Relaxed surfaces of NiCu3 (Cmmm)

Miller indices refer to the conventional cell with roughly a = 2.6 Å, b = 4.1 Å, c = 8.2 Å. A slab's termination, or an adsorbate's site, needn't be the most stable one. Unless it was free, the lattice is the bulk crystal's, which may come from another functional.

A (001) slab with S added as an adsorbate (42 Cu, 14 Ni and 1 S atoms, net moment 4.5 μB), relaxed in r2SCAN with the first 28 atoms held:
57
Lattice="-4.4888 4.4431 0 -6.314 -2.2215 0 0 0 28.5501" pbc="T T F"
Cu -7.336 0 5.846
Cu -4.891 0 5.846
Cu -2.445 0 5.846
Cu 0 0 5.846
Cu -8.358 2.222 5.846
Cu -5.912 2.222 5.846
Cu -3.467 2.222 5.846
Cu -5.602 -1.111 7.912
Cu -3.157 -1.111 7.912
Cu -9.069 1.111 7.912
Cu -6.624 1.111 7.912
Cu -4.179 1.111 7.912
Cu -1.734 1.111 7.912
Cu -5.201 3.332 7.912
Ni -7.336 0 9.944
Ni -4.891 0 9.944
Ni -2.445 0 9.944
Ni 0 0 9.944
Ni -8.358 2.222 9.944
Ni -5.912 2.222 9.944
Ni -3.467 2.222 9.944
Cu -5.602 -1.111 11.982
Cu -3.157 -1.111 11.982
Cu -9.069 1.111 11.982
Cu -6.624 1.111 11.982
Cu -4.179 1.111 11.982
Cu -1.734 1.111 11.982
Cu -5.201 3.332 11.982
Cu -5.492 1.955 14.05
Cu -6.916 -0.27 14.054
Cu -4.471 -0.268 14.063
Cu -2.026 -0.268 14.054
Cu -10.384 1.953 14.054
Cu -7.94 1.952 14.056
Cu -3.048 1.95 14.055
Cu -5.605 -1.106 16.14
Cu -3.167 -1.108 16.129
Cu -9.084 1.103 16.137
Cu -6.632 1.118 16.121
Cu -4.181 1.119 16.137
Cu -1.738 1.12 16.135
Cu -5.209 3.34 16.115
Ni -1.999 -0.284 18.136
Ni -10.376 1.921 18.142
Ni -7.918 1.941 18.145
Ni -5.471 1.959 18.131
Ni -6.896 -0.28 18.153
Ni -4.433 -0.261 18.169
Ni -3.053 1.921 18.205
Cu -5.695 0.541 20.125
Cu -8.186 0.558 20.135
Cu -9.209 2.761 20.122
Cu -3.234 0.502 20.23
Cu -0.798 0.642 20.16
Cu -6.823 2.675 20.156
Cu -4.313 2.745 20.239
S -5.732 3.671 21.762

A (001) slab with S added as an adsorbate (42 Cu, 14 Ni and 1 S atoms, net moment 4.5 μB), relaxed in r2SCAN with the first 28 atoms held:
57
Lattice="-4.4888 4.4431 0 -6.314 -2.2215 0 0 0 28.5501" pbc="T T F"
Cu -7.336 0 5.846
Cu -4.891 0 5.846
Cu -2.445 0 5.846
Cu 0 0 5.846
Cu -8.358 2.222 5.846
Cu -5.912 2.222 5.846
Cu -3.467 2.222 5.846
Cu -5.602 -1.111 7.912
Cu -3.157 -1.111 7.912
Cu -9.069 1.111 7.912
Cu -6.624 1.111 7.912
Cu -4.179 1.111 7.912
Cu -1.734 1.111 7.912
Cu -5.201 3.332 7.912
Ni -7.336 0 9.944
Ni -4.891 0 9.944
Ni -2.445 0 9.944
Ni 0 0 9.944
Ni -8.358 2.222 9.944
Ni -5.912 2.222 9.944
Ni -3.467 2.222 9.944
Cu -5.602 -1.111 11.982
Cu -3.157 -1.111 11.982
Cu -9.069 1.111 11.982
Cu -6.624 1.111 11.982
Cu -4.179 1.111 11.982
Cu -1.734 1.111 11.982
Cu -5.201 3.332 11.982
Cu -4.891 0 14.043
Cu -7.339 -0.006 14.102
Cu -2.442 0.006 14.102
Cu -8.351 2.23 14.07
Cu -5.919 2.213 14.07
Cu -3.465 2.227 14.054
Cu -4.491 4.437 14.054
Cu -5.607 -1.114 16.108
Cu -9.064 1.129 16.139
Cu -4.174 1.114 16.108
Cu -5.206 3.314 16.139
Cu -3.156 -1.104 16.185
Cu -6.625 1.104 16.185
Cu -1.734 1.111 16.237
Ni -4.891 0 18.115
Ni -0.007 0 18.139
Ni -3.46 2.221 18.139
Ni -5.931 2.193 18.218
Ni -8.339 2.25 18.218
Ni -7.322 0.038 18.275
Ni -2.459 -0.038 18.275
Cu -5.662 -1.211 20.145
Cu -4.119 1.211 20.145
Cu -9.032 1.089 20.161
Cu -5.238 3.354 20.161
Cu -1.734 1.111 20.252
Cu -3.216 -1.101 20.39
Cu -6.565 1.101 20.39
S -4.891 0 21.786

A (001) slab (42 Cu and 14 Ni atoms, net moment 4.3 μB), relaxed in r2SCAN with the first 28 atoms held:
56
Lattice="-4.4888 4.4431 0 -6.314 -2.2215 0 0 0 28.5501" pbc="T T F"
Cu -5.602 -1.111 5.842
Cu -3.157 -1.111 5.842
Cu -9.069 1.111 5.842
Cu -6.624 1.111 5.842
Cu -4.179 1.111 5.842
Cu -1.734 1.111 5.842
Cu -5.201 3.332 5.842
Ni -7.336 0 7.859
Ni -4.891 0 7.859
Ni -2.445 0 7.859
Ni 0 0 7.859
Ni -8.358 2.222 7.859
Ni -5.912 2.222 7.859
Ni -3.467 2.222 7.859
Cu -5.602 -1.111 9.896
Cu -3.157 -1.111 9.896
Cu -9.069 1.111 9.896
Cu -6.624 1.111 9.896
Cu -4.179 1.111 9.896
Cu -1.734 1.111 9.896
Cu -5.201 3.332 9.896
Cu -7.336 0 11.982
Cu -4.891 0 11.982
Cu -2.445 0 11.982
Cu 0 0 11.982
Cu -8.358 2.222 11.982
Cu -5.912 2.222 11.982
Cu -3.467 2.222 11.982
Cu -6.035 -0.832 14.05
Cu -9.502 1.389 14.05
Cu -7.057 1.389 14.05
Cu -3.59 -0.832 14.05
Cu -4.612 1.389 14.05
Cu -2.166 1.389 14.05
Cu -5.633 3.611 14.051
Ni -4.736 -1.667 16.071
Ni -8.204 0.556 16.07
Ni -5.759 0.555 16.07
Ni -3.314 0.555 16.07
Ni -0.867 0.556 16.07
Ni -6.781 2.776 16.07
Ni -4.335 2.776 16.071
Cu -6.024 -0.84 18.092
Cu -3.58 -0.84 18.091
Cu -9.492 1.382 18.091
Cu -7.047 1.382 18.09
Cu -4.602 1.381 18.091
Cu -2.157 1.382 18.089
Cu -5.624 3.604 18.09
Cu -7.307 -0.018 20.13
Cu -4.862 -0.017 20.132
Cu -2.416 -0.017 20.132
Cu -10.774 2.204 20.133
Cu -8.33 2.204 20.133
Cu -5.884 2.203 20.133
Cu -3.437 2.205 20.133

A (001) slab with H added as an adsorbate (42 Cu, 1 H and 14 Ni atoms, net moment 4.6 μB), relaxed in r2SCAN with the first 28 atoms held:
57
Lattice="-4.4888 4.4431 0 -6.314 -2.2215 0 0 0 28.5501" pbc="T T F"
Cu -7.336 0 5.846
Cu -4.891 0 5.846
Cu -2.445 0 5.846
Cu 0 0 5.846
Cu -8.358 2.222 5.846
Cu -5.912 2.222 5.846
Cu -3.467 2.222 5.846
Cu -5.602 -1.111 7.912
Cu -3.157 -1.111 7.912
Cu -9.069 1.111 7.912
Cu -6.624 1.111 7.912
Cu -4.179 1.111 7.912
Cu -1.734 1.111 7.912
Cu -5.201 3.332 7.912
Ni -7.336 0 9.944
Ni -4.891 0 9.944
Ni -2.445 0 9.944
Ni 0 0 9.944
Ni -8.358 2.222 9.944
Ni -5.912 2.222 9.944
Ni -3.467 2.222 9.944
Cu -5.602 -1.111 11.982
Cu -3.157 -1.111 11.982
Cu -9.069 1.111 11.982
Cu -6.624 1.111 11.982
Cu -4.179 1.111 11.982
Cu -1.734 1.111 11.982
Cu -5.201 3.332 11.982
Cu -6.915 -0.272 14.055
Cu -4.469 -0.269 14.055
Cu -2.022 -0.271 14.052
Cu -3.044 1.95 14.054
Cu -10.379 1.951 14.052
Cu -7.935 1.952 14.055
Cu -5.49 1.951 14.053
Cu -5.601 -1.108 16.126
Cu -3.16 -1.101 16.126
Cu -9.077 1.105 16.125
Cu -6.627 1.115 16.121
Cu -4.178 1.116 16.136
Cu -1.738 1.109 16.135
Cu -5.206 3.338 16.122
Ni -6.881 -0.279 18.139
Ni -10.36 1.936 18.144
Ni -7.915 1.937 18.126
Ni -5.462 1.936 18.138
Ni -4.451 -0.279 18.168
Ni -2.008 -0.307 18.166
Ni -2.999 1.945 18.176
Cu -0.837 0.519 20.133
Cu -9.201 2.761 20.135
Cu -4.282 2.762 20.135
Cu -8.151 0.54 20.19
Cu -5.714 0.538 20.189
Cu -3.272 0.533 20.152
Cu -6.744 2.747 20.185
H -6.928 1.311 21.131

A (001) slab with H added as an adsorbate (42 Cu, 1 H and 14 Ni atoms, net moment 4.6 μB), relaxed in r2SCAN with the first 28 atoms held:
57
Lattice="-4.4888 4.4431 0 -6.314 -2.2215 0 0 0 28.5501" pbc="T T F"
Cu -7.336 0 5.846
Cu -4.891 0 5.846
Cu -2.445 0 5.846
Cu 0 0 5.846
Cu -8.358 2.222 5.846
Cu -5.912 2.222 5.846
Cu -3.467 2.222 5.846
Cu -5.602 -1.111 7.912
Cu -3.157 -1.111 7.912
Cu -9.069 1.111 7.912
Cu -6.624 1.111 7.912
Cu -4.179 1.111 7.912
Cu -1.734 1.111 7.912
Cu -5.201 3.332 7.912
Ni -7.336 0 9.944
Ni -4.891 0 9.944
Ni -2.445 0 9.944
Ni 0 0 9.944
Ni -8.358 2.222 9.944
Ni -5.912 2.222 9.944
Ni -3.467 2.222 9.944
Cu -5.602 -1.111 11.982
Cu -3.157 -1.111 11.982
Cu -9.069 1.111 11.982
Cu -6.624 1.111 11.982
Cu -4.179 1.111 11.982
Cu -1.734 1.111 11.982
Cu -5.201 3.332 11.982
Cu -6.913 -0.272 14.053
Cu -4.468 -0.27 14.054
Cu -2.023 -0.27 14.053
Cu -10.38 1.95 14.052
Cu -7.936 1.95 14.055
Cu -5.491 1.952 14.054
Cu -3.044 1.951 14.053
Cu -5.611 -1.115 16.122
Cu -3.159 -1.109 16.123
Cu -9.071 1.111 16.134
Cu -6.625 1.112 16.127
Cu -4.181 1.122 16.124
Cu -1.738 1.114 16.129
Cu -5.203 3.337 16.13
Ni -4.446 -0.286 18.11
Ni -6.885 -0.279 18.155
Ni -2.001 -0.291 18.153
Ni -10.344 1.943 18.159
Ni -7.906 1.943 18.155
Ni -5.471 1.926 18.158
Ni -3.024 1.921 18.164
Cu -8.167 0.538 20.138
Cu -0.852 0.531 20.137
Cu -6.727 2.74 20.148
Cu -4.29 2.776 20.144
Cu -5.716 0.525 20.193
Cu -3.291 0.521 20.18
Cu -9.186 2.767 20.182
H -4.5 -0.254 21.138

A (001) slab with OH added as an adsorbate (42 Cu, 1 H, 14 Ni and 1 O atoms, net moment 4.2 μB), relaxed in r2SCAN with the first 28 atoms held:
58
Lattice="-4.4888 4.4431 0 -6.314 -2.2215 0 0 0 28.5501" pbc="T T F"
Cu -5.602 -1.111 5.842
Cu -3.157 -1.111 5.842
Cu -9.069 1.111 5.842
Cu -6.624 1.111 5.842
Cu -4.179 1.111 5.842
Cu -1.734 1.111 5.842
Cu -5.201 3.332 5.842
Ni -7.336 0 7.859
Ni -4.891 0 7.859
Ni -2.445 0 7.859
Ni 0 0 7.859
Ni -8.358 2.222 7.859
Ni -5.912 2.222 7.859
Ni -3.467 2.222 7.859
Cu -5.602 -1.111 9.896
Cu -3.157 -1.111 9.896
Cu -9.069 1.111 9.896
Cu -6.624 1.111 9.896
Cu -4.179 1.111 9.896
Cu -1.734 1.111 9.896
Cu -5.201 3.332 9.896
Cu -7.336 0 11.982
Cu -4.891 0 11.982
Cu -2.445 0 11.982
Cu 0 0 11.982
Cu -8.358 2.222 11.982
Cu -5.912 2.222 11.982
Cu -3.467 2.222 11.982
Cu -5.181 -1.379 14.056
Cu -8.646 0.842 14.054
Cu -6.204 0.841 14.062
Cu -3.761 0.837 14.057
Cu -1.312 0.845 14.061
Cu -7.221 3.061 14.054
Cu -4.778 3.062 14.054
Ni -7.359 0.021 16.09
Ni -4.919 0.008 16.088
Ni -2.468 0.011 16.073
Ni -0.024 0.01 16.073
Ni -8.374 2.243 16.07
Ni -5.924 2.238 16.082
Ni -3.484 2.229 16.067
Cu -6.104 -0.821 18.102
Cu -3.63 -0.792 18.095
Cu -9.543 1.413 18.057
Cu -7.092 1.445 18.1
Cu -4.645 1.415 18.101
Cu -2.217 1.403 18.097
Cu -5.688 3.645 18.109
Cu -4.809 -1.643 20.087
Cu -8.264 0.624 20.097
Cu -5.821 0.577 20.11
Cu -4.378 2.829 20.083
Cu -3.417 0.621 20.177
Cu -0.873 0.664 20.207
Cu -6.862 2.731 20.2
O -2.143 -0.198 21.506
H -2.214 -0.148 22.464

A (001) slab with OH added as an adsorbate (42 Cu, 1 H, 14 Ni and 1 O atoms, net moment 4.2 μB), relaxed in r2SCAN with the first 28 atoms held:
58
Lattice="-4.4888 4.4431 0 -6.314 -2.2215 0 0 0 28.5501" pbc="T T F"
Cu -5.602 -1.111 5.842
Cu -3.157 -1.111 5.842
Cu -9.069 1.111 5.842
Cu -6.624 1.111 5.842
Cu -4.179 1.111 5.842
Cu -1.734 1.111 5.842
Cu -5.201 3.332 5.842
Ni -7.336 0 7.859
Ni -4.891 0 7.859
Ni -2.445 0 7.859
Ni 0 0 7.859
Ni -8.358 2.222 7.859
Ni -5.912 2.222 7.859
Ni -3.467 2.222 7.859
Cu -5.602 -1.111 9.896
Cu -3.157 -1.111 9.896
Cu -9.069 1.111 9.896
Cu -6.624 1.111 9.896
Cu -4.179 1.111 9.896
Cu -1.734 1.111 9.896
Cu -5.201 3.332 9.896
Cu -7.336 0 11.982
Cu -4.891 0 11.982
Cu -2.445 0 11.982
Cu 0 0 11.982
Cu -8.358 2.222 11.982
Cu -5.912 2.222 11.982
Cu -3.467 2.222 11.982
Cu -6.016 -0.843 14.056
Cu -3.571 -0.844 14.06
Cu -9.485 1.376 14.058
Cu -7.041 1.377 14.054
Cu -4.594 1.377 14.057
Cu -2.149 1.374 14.058
Cu -5.617 3.599 14.053
Ni -7.313 -0.02 16.073
Ni -4.858 -0.017 16.082
Ni -2.416 -0.018 16.09
Ni -10.778 2.205 16.072
Ni -8.331 2.201 16.076
Ni -5.886 2.21 16.072
Ni -3.439 2.205 16.076
Cu -5.13 -1.433 18.1
Cu -8.601 0.807 18.111
Cu -6.145 0.8 18.065
Cu -3.691 0.834 18.105
Cu -1.241 0.801 18.108
Cu -7.194 3.008 18.104
Cu -4.719 3.04 18.093
Cu -7.28 -0.014 20.093
Cu -4.852 0.003 20.106
Cu -2.409 -0.045 20.118
Cu -5.884 2.18 20.094
Cu -0.004 0 20.186
Cu -3.45 2.11 20.208
Cu -8.263 2.265 20.214
O -9.533 1.403 21.512
H -9.608 1.455 22.469

A (001) slab with OH added as an adsorbate (42 Cu, 1 H, 14 Ni and 1 O atoms, net moment 4.5 μB), relaxed in r2SCAN with the first 28 atoms held:
58
Lattice="-4.4888 4.4431 0 -6.314 -2.2215 0 0 0 28.5501" pbc="T T F"
Cu -7.336 0 5.846
Cu -4.891 0 5.846
Cu -2.445 0 5.846
Cu 0 0 5.846
Cu -8.358 2.222 5.846
Cu -5.912 2.222 5.846
Cu -3.467 2.222 5.846
Cu -5.602 -1.111 7.912
Cu -3.157 -1.111 7.912
Cu -9.069 1.111 7.912
Cu -6.624 1.111 7.912
Cu -4.179 1.111 7.912
Cu -1.734 1.111 7.912
Cu -5.201 3.332 7.912
Ni -7.336 0 9.944
Ni -4.891 0 9.944
Ni -2.445 0 9.944
Ni 0 0 9.944
Ni -8.358 2.222 9.944
Ni -5.912 2.222 9.944
Ni -3.467 2.222 9.944
Cu -5.602 -1.111 11.982
Cu -3.157 -1.111 11.982
Cu -9.069 1.111 11.982
Cu -6.624 1.111 11.982
Cu -4.179 1.111 11.982
Cu -1.734 1.111 11.982
Cu -5.201 3.332 11.982
Cu -7.747 0.266 14.055
Cu -5.302 0.264 14.06
Cu -2.857 0.264 14.053
Cu -0.412 0.264 14.057
Cu -8.771 2.486 14.054
Cu -6.324 2.486 14.055
Cu -3.879 2.484 14.057
Cu -5.577 -1.129 16.129
Cu -9.048 1.091 16.122
Cu -6.592 1.095 16.133
Cu -4.153 1.093 16.139
Cu -1.712 1.097 16.119
Cu -7.622 3.319 16.122
Cu -5.176 3.316 16.128
Ni -6.884 -0.322 18.147
Ni -1.972 -0.279 18.142
Ni -7.894 1.916 18.12
Ni -4.457 -0.316 18.162
Ni -10.35 1.93 18.157
Ni -2.988 1.921 18.163
Ni -5.435 1.96 18.162
Cu -9.034 1.111 20.112
Cu -6.606 1.119 20.114
Cu -4.163 1.076 20.139
Cu -7.634 3.3 20.105
Cu -5.53 -1.061 20.219
Cu -1.76 1.124 20.198
Cu -5.201 3.236 20.214
O -0.489 0.305 21.515
H -0.554 0.346 22.473

A (001) slab with O2H added as an adsorbate (42 Cu, 1 H, 14 Ni and 2 O atoms, net moment 4.4 μB), relaxed in r2SCAN with the first 28 atoms held:
59
Lattice="-4.4888 4.4431 0 -6.314 -2.2215 0 0 0 28.5501" pbc="T T F"
Cu -7.336 0 5.846
Cu -4.891 0 5.846
Cu -2.445 0 5.846
Cu 0 0 5.846
Cu -8.358 2.222 5.846
Cu -5.912 2.222 5.846
Cu -3.467 2.222 5.846
Cu -5.602 -1.111 7.912
Cu -3.157 -1.111 7.912
Cu -9.069 1.111 7.912
Cu -6.624 1.111 7.912
Cu -4.179 1.111 7.912
Cu -1.734 1.111 7.912
Cu -5.201 3.332 7.912
Ni -7.336 0 9.944
Ni -4.891 0 9.944
Ni -2.445 0 9.944
Ni 0 0 9.944
Ni -8.358 2.222 9.944
Ni -5.912 2.222 9.944
Ni -3.467 2.222 9.944
Cu -5.602 -1.111 11.982
Cu -3.157 -1.111 11.982
Cu -9.069 1.111 11.982
Cu -6.624 1.111 11.982
Cu -4.179 1.111 11.982
Cu -1.734 1.111 11.982
Cu -5.201 3.332 11.982
Cu -8.772 2.487 14.049
Cu -7.75 0.264 14.055
Cu -5.308 0.267 14.054
Cu -2.86 0.269 14.051
Cu -0.414 0.265 14.053
Cu -6.326 2.489 14.051
Cu -3.881 2.486 14.051
Cu -6.439 -0.579 16.133
Cu -3.997 -0.566 16.11
Cu -9.911 1.642 16.115
Cu -7.457 1.65 16.121
Cu -5.011 1.657 16.121
Cu -2.563 1.656 16.138
Cu -6.049 3.871 16.123
Ni -0.404 0.217 18.142
Ni -5.265 0.265 18.136
Ni -8.748 2.473 18.11
Ni -2.846 0.25 18.156
Ni -7.688 0.274 18.165
Ni -6.286 2.463 18.164
Ni -3.857 2.455 18.168
Cu -5.536 -1.192 20.088
Cu -8.974 1.089 20.111
Cu -1.675 1.091 20.114
Cu -7.593 3.263 20.088
Cu -6.568 1.011 20.223
Cu -4.085 1.039 20.199
Cu -5.117 3.373 20.201
O -5.296 1.206 21.756
O -5.205 2.654 22.176
H -6.062 2.77 22.615

A (001) slab with O2H added as an adsorbate (42 Cu, 1 H, 14 Ni and 2 O atoms, net moment 4.1 μB), relaxed in r2SCAN with the first 28 atoms held:
59
Lattice="-4.4888 4.4431 0 -6.314 -2.2215 0 0 0 28.5501" pbc="T T F"
Cu -5.602 -1.111 5.842
Cu -3.157 -1.111 5.842
Cu -9.069 1.111 5.842
Cu -6.624 1.111 5.842
Cu -4.179 1.111 5.842
Cu -1.734 1.111 5.842
Cu -5.201 3.332 5.842
Ni -7.336 0 7.859
Ni -4.891 0 7.859
Ni -2.445 0 7.859
Ni 0 0 7.859
Ni -8.358 2.222 7.859
Ni -5.912 2.222 7.859
Ni -3.467 2.222 7.859
Cu -5.602 -1.111 9.896
Cu -3.157 -1.111 9.896
Cu -9.069 1.111 9.896
Cu -6.624 1.111 9.896
Cu -4.179 1.111 9.896
Cu -1.734 1.111 9.896
Cu -5.201 3.332 9.896
Cu -7.336 0 11.982
Cu -4.891 0 11.982
Cu -2.445 0 11.982
Cu 0 0 11.982
Cu -8.358 2.222 11.982
Cu -5.912 2.222 11.982
Cu -3.467 2.222 11.982
Cu -5.191 -1.374 14.053
Cu -8.659 0.849 14.057
Cu -6.214 0.847 14.055
Cu -3.768 0.849 14.055
Cu -1.323 0.847 14.058
Cu -7.235 3.07 14.058
Cu -4.791 3.069 14.054
Ni -7.372 0.016 16.077
Ni -4.927 0.013 16.076
Ni -2.479 0.027 16.077
Ni -0.03 0.023 16.074
Ni -8.392 2.245 16.085
Ni -5.949 2.243 16.075
Ni -3.496 2.248 16.075
Cu -6.09 -0.816 18.118
Cu -3.61 -0.78 18.107
Cu -9.567 1.431 18.104
Cu -7.12 1.394 18.091
Cu -4.666 1.422 18.062
Cu -2.207 1.419 18.12
Cu -5.676 3.654 18.099
Cu -4.911 0.045 20.103
Cu -5.963 2.208 20.088
Cu -3.53 2.231 20.078
Cu -8.414 2.271 20.105
Cu -2.511 -0.023 20.227
Cu -0.021 0.009 20.204
Cu -7.369 0.107 20.198
O -1.237 0.171 21.765
O -7.458 -0.61 22.194
H -1.997 1.725 22.641

A (001) slab with O2H added as an adsorbate (42 Cu, 1 H, 14 Ni and 2 O atoms, net moment 4.2 μB), relaxed in r2SCAN with the first 28 atoms held:
59
Lattice="-4.4888 4.4431 0 -6.314 -2.2215 0 0 0 28.5501" pbc="T T F"
Cu -5.602 -1.111 5.842
Cu -3.157 -1.111 5.842
Cu -9.069 1.111 5.842
Cu -6.624 1.111 5.842
Cu -4.179 1.111 5.842
Cu -1.734 1.111 5.842
Cu -5.201 3.332 5.842
Ni -7.336 0 7.859
Ni -4.891 0 7.859
Ni -2.445 0 7.859
Ni 0 0 7.859
Ni -8.358 2.222 7.859
Ni -5.912 2.222 7.859
Ni -3.467 2.222 7.859
Cu -5.602 -1.111 9.896
Cu -3.157 -1.111 9.896
Cu -9.069 1.111 9.896
Cu -6.624 1.111 9.896
Cu -4.179 1.111 9.896
Cu -1.734 1.111 9.896
Cu -5.201 3.332 9.896
Cu -7.336 0 11.982
Cu -4.891 0 11.982
Cu -2.445 0 11.982
Cu 0 0 11.982
Cu -8.358 2.222 11.982
Cu -5.912 2.222 11.982
Cu -3.467 2.222 11.982
Cu -6.038 -0.831 14.054
Cu -3.595 -0.83 14.054
Cu -9.505 1.391 14.057
Cu -7.058 1.391 14.056
Cu -4.614 1.391 14.058
Cu -2.17 1.392 14.057
Cu -5.637 3.611 14.057
Ni -6.321 -2.211 16.08
Ni -7.336 0.01 16.081
Ni -4.899 0.006 16.08
Ni -2.453 0.002 16.078
Ni -8.36 2.227 16.077
Ni -5.92 2.229 16.095
Ni -3.478 2.232 16.086
Cu -6.033 -0.829 18.127
Cu -3.605 -0.839 18.108
Cu -9.509 1.411 18.111
Cu -7.083 1.399 18.121
Cu -4.63 1.372 18.112
Cu -2.178 1.4 18.08
Cu -5.623 3.632 18.112
Cu -7.341 -0.014 20.11
Cu -2.431 0.013 20.112
Cu -5.912 2.235 20.13
Cu -3.458 2.195 20.12
Cu -4.855 0.092 20.211
Cu -8.323 2.198 20.195
Cu -4.544 4.363 20.215
O -5.108 -1.424 21.496
O -4.859 -1.598 22.962
H -5.614 -1.101 23.309

A (001) slab (42 Cu and 14 Ni atoms, net moment 4.3 μB), relaxed in r2SCAN with the first 28 atoms held:
56
Lattice="-4.4888 4.4431 0 -6.314 -2.2215 0 0 0 28.5501" pbc="T T F"
Cu -7.336 0 5.846
Cu -4.891 0 5.846
Cu -2.445 0 5.846
Cu 0 0 5.846
Cu -8.358 2.222 5.846
Cu -5.912 2.222 5.846
Cu -3.467 2.222 5.846
Cu -5.602 -1.111 7.912
Cu -3.157 -1.111 7.912
Cu -9.069 1.111 7.912
Cu -6.624 1.111 7.912
Cu -4.179 1.111 7.912
Cu -1.734 1.111 7.912
Cu -5.201 3.332 7.912
Ni -7.336 0 9.944
Ni -4.891 0 9.944
Ni -2.445 0 9.944
Ni 0 0 9.944
Ni -8.358 2.222 9.944
Ni -5.912 2.222 9.944
Ni -3.467 2.222 9.944
Cu -5.602 -1.111 11.982
Cu -3.157 -1.111 11.982
Cu -9.069 1.111 11.982
Cu -6.624 1.111 11.982
Cu -4.179 1.111 11.982
Cu -1.734 1.111 11.982
Cu -5.201 3.332 11.982
Cu -7.763 0.274 14.054
Cu -5.318 0.274 14.053
Cu -2.872 0.274 14.053
Cu -0.427 0.274 14.054
Cu -8.785 2.496 14.053
Cu -6.34 2.496 14.053
Cu -3.894 2.495 14.053
Cu -6.465 -0.558 16.125
Cu -4.02 -0.557 16.125
Cu -9.932 1.664 16.125
Cu -7.487 1.664 16.125
Cu -5.041 1.665 16.124
Cu -2.596 1.665 16.126
Cu -6.064 3.886 16.125
Ni -5.302 0.265 18.15
Ni -6.324 2.486 18.15
Ni -7.747 0.265 18.152
Ni -2.857 0.264 18.152
Ni -0.411 0.264 18.152
Ni -8.768 2.487 18.152
Ni -3.879 2.485 18.151
Cu -6.585 1.09 20.147
Cu -4.141 1.089 20.147
Cu -5.163 3.308 20.148
Cu -5.563 -1.131 20.152
Cu -9.032 1.088 20.151
Cu -1.695 1.088 20.151
Cu -7.606 3.311 20.152

A (001) slab with OH added as an adsorbate (42 Cu, 1 H, 14 Ni and 1 O atoms, net moment 4.5 μB), relaxed in r2SCAN with the first 28 atoms held:
58
Lattice="-4.4888 4.4431 0 -6.314 -2.2215 0 0 0 28.5501" pbc="T T F"
Cu -7.336 0 5.846
Cu -4.891 0 5.846
Cu -2.445 0 5.846
Cu 0 0 5.846
Cu -8.358 2.222 5.846
Cu -5.912 2.222 5.846
Cu -3.467 2.222 5.846
Cu -5.602 -1.111 7.912
Cu -3.157 -1.111 7.912
Cu -9.069 1.111 7.912
Cu -6.624 1.111 7.912
Cu -4.179 1.111 7.912
Cu -1.734 1.111 7.912
Cu -5.201 3.332 7.912
Ni -7.336 0 9.944
Ni -4.891 0 9.944
Ni -2.445 0 9.944
Ni 0 0 9.944
Ni -8.358 2.222 9.944
Ni -5.912 2.222 9.944
Ni -3.467 2.222 9.944
Cu -5.602 -1.111 11.982
Cu -3.157 -1.111 11.982
Cu -9.069 1.111 11.982
Cu -6.624 1.111 11.982
Cu -4.179 1.111 11.982
Cu -1.734 1.111 11.982
Cu -5.201 3.332 11.982
Cu -8.782 2.493 14.049
Cu -7.761 0.275 14.053
Cu -5.315 0.271 14.055
Cu -2.87 0.273 14.051
Cu -0.424 0.276 14.052
Cu -6.336 2.493 14.055
Cu -3.895 2.495 14.053
Cu -6.461 -0.561 16.131
Cu -4.012 -0.568 16.117
Cu -9.921 1.663 16.112
Cu -7.469 1.662 16.136
Cu -5.029 1.651 16.139
Cu -2.585 1.666 16.115
Cu -6.052 3.879 16.121
Ni -2.853 0.272 18.117
Ni -8.773 2.465 18.141
Ni -3.856 2.509 18.143
Ni -5.307 0.229 18.163
Ni -7.749 0.262 18.167
Ni -0.397 0.251 18.153
Ni -6.288 2.5 18.167
Cu -6.567 1.101 20.14
Cu -4.124 1.059 20.11
Cu -1.698 1.065 20.109
Cu -7.586 3.321 20.103
Cu -5.531 -1.059 20.205
Cu -8.969 1.055 20.192
Cu -5.199 3.238 20.215
O -10.243 1.873 21.508
H -10.163 1.824 22.465

A (001) slab with O added as an adsorbate (42 Cu, 14 Ni and 1 O atoms, net moment 4.2 μB), relaxed in r2SCAN with the first 28 atoms held:
57
Lattice="-4.4888 4.4431 0 -6.314 -2.2215 0 0 0 28.5501" pbc="T T F"
Cu -5.602 -1.111 5.842
Cu -3.157 -1.111 5.842
Cu -9.069 1.111 5.842
Cu -6.624 1.111 5.842
Cu -4.179 1.111 5.842
Cu -1.734 1.111 5.842
Cu -5.201 3.332 5.842
Ni -7.336 0 7.859
Ni -4.891 0 7.859
Ni -2.445 0 7.859
Ni 0 0 7.859
Ni -8.358 2.222 7.859
Ni -5.912 2.222 7.859
Ni -3.467 2.222 7.859
Cu -5.602 -1.111 9.896
Cu -3.157 -1.111 9.896
Cu -9.069 1.111 9.896
Cu -6.624 1.111 9.896
Cu -4.179 1.111 9.896
Cu -1.734 1.111 9.896
Cu -5.201 3.332 9.896
Cu -7.336 0 11.982
Cu -4.891 0 11.982
Cu -2.445 0 11.982
Cu 0 0 11.982
Cu -8.358 2.222 11.982
Cu -5.912 2.222 11.982
Cu -3.467 2.222 11.982
Cu -6.01 -0.851 14.058
Cu -3.566 -0.848 14.055
Cu -9.477 1.369 14.058
Cu -7.032 1.372 14.057
Cu -4.584 1.373 14.059
Cu -2.141 1.372 14.055
Cu -5.607 3.593 14.056
Ni -7.305 -0.022 16.075
Ni -4.858 -0.018 16.077
Ni -2.415 -0.018 16.071
Ni -10.772 2.197 16.078
Ni -8.327 2.199 16.072
Ni -5.872 2.201 16.079
Ni -3.429 2.2 16.089
Cu -5.128 -1.419 18.094
Cu -8.569 0.806 18.111
Cu -6.149 0.785 18.097
Cu -3.717 0.784 18.102
Cu -1.247 0.819 18.092
Cu -7.163 3.016 18.073
Cu -4.713 3.047 18.103
Cu -2.413 -0.039 20.089
Cu -8.313 2.205 20.114
Cu -5.872 2.22 20.099
Cu -3.426 2.176 20.095
Cu -7.33 0.006 20.238
Cu -4.79 0.034 20.234
Cu -4.473 4.334 20.225
O -6.037 -0.837 21.312
